Relaxed structures: GaAs0.5625Sb0.4375/In0.0625Al0.9375As on InP(001)

Each layer is strained to the substrate's lattice, and an alloy is one quasirandom cell.

A superlattice of the two layers (Al22As39Ga24In2Sb9), relaxed in r2SCAN:
96
Lattice="8.3226 0 0 0 8.3226 0 0 0 33.9408" pbc="T T T"
Ga 0.075 0.022 0.707
Ga -0.001 4.135 0.793
Ga 4.078 8.319 0.755
Ga 4.163 4.161 0.865
As 2.057 0.013 2.164
Sb 6.258 0.003 2.218
As 2.057 4.147 2.185
As 6.268 4.139 2.232
Ga 2.01 6.24 3.516
Ga 2.07 2.083 3.578
Ga 6.249 2.158 3.716
Ga 6.344 6.142 3.662
As 0.05 2.094 5.027
As 4.107 2.099 5.026
As 0.068 6.226 5.031
Sb 4.124 6.227 5.072
Ga 0.088 0.006 6.396
Ga 0.106 4.155 6.417
Ga 4.061 0.121 6.501
Ga 4.046 4.044 6.528
As 2.04 0.035 7.918
Sb 6.271 0.041 7.935
As 2.04 4.124 7.93
Sb 6.271 4.123 7.943
Ga 2.071 6.231 9.254
Ga 1.983 2.091 9.364
Ga 6.24 6.249 9.449
Ga 6.367 2.076 9.565
As 0.073 2.097 10.938
Sb 4.118 2.081 10.927
Sb 0.055 6.236 10.931
Sb 4.098 6.236 10.925
Ga 0.117 0.112 12.381
Ga 0.036 4.06 12.443
Ga 4.03 0.001 12.491
Ga 4.137 4.153 12.515
As 6.261 4.118 13.834
As 2.036 0.034 13.928
Sb 6.272 0.025 13.867
As 2.069 4.129 13.88
Ga 1.993 6.217 15.228
Ga 2.089 2.11 15.336
Ga 6.344 6.123 15.261
Ga 6.227 2.181 15.372
As 0.006 2.199 16.693
As 0.015 6.12 16.688
Sb 4.16 6.229 16.726
As 4.15 2.107 16.775
In 8.316 0.003 18.129
Al 4.165 0.098 18.217
Al 0.018 4.154 18.177
Al 4.144 4.077 18.25
As 2.155 0.017 19.641
As 6.166 0.018 19.649
As 2.063 4.147 19.604
As 6.259 4.148 19.574
Al 2.074 2.088 20.995
Al 6.248 2.096 20.988
Al 2.094 6.238 20.965
Al 6.228 6.231 20.957
As 4.163 2.089 22.344
As 4.163 6.236 22.339
As 8.321 6.247 22.319
As 8.321 2.079 22.358
Al 4.163 0 23.705
Al 0 4.17 23.705
Al 4.161 4.163 23.697
Al 8.321 8.317 23.713
As 2.093 4.165 25.058
As 6.229 4.165 25.058
As 2.082 8.321 25.081
As 6.24 8.321 25.081
Al 2.095 2.094 26.433
Al 6.226 2.093 26.431
Al 2.097 6.23 26.437
Al 6.226 6.231 26.435
As 4.163 2.077 27.831
As 8.32 2.172 27.75
As 4.163 6.247 27.83
As 8.32 6.151 27.752
In 0.002 0.001 29.231
Al 4.168 4.164 29.197
Al 8.316 4.161 29.202
Al 4.161 8.32 29.22
As 2.085 4.163 30.556
As 6.236 4.164 30.59
As 2.187 8.319 30.695
As 6.137 8.319 30.691
Al 2.11 2.123 31.969
Al 6.213 2.101 31.991
Al 2.097 6.197 31.984
Al 6.224 6.22 32.006
As 0.012 2.101 33.29
As 0.01 6.219 33.333
As 4.151 2.119 33.377
As 4.149 6.201 33.377
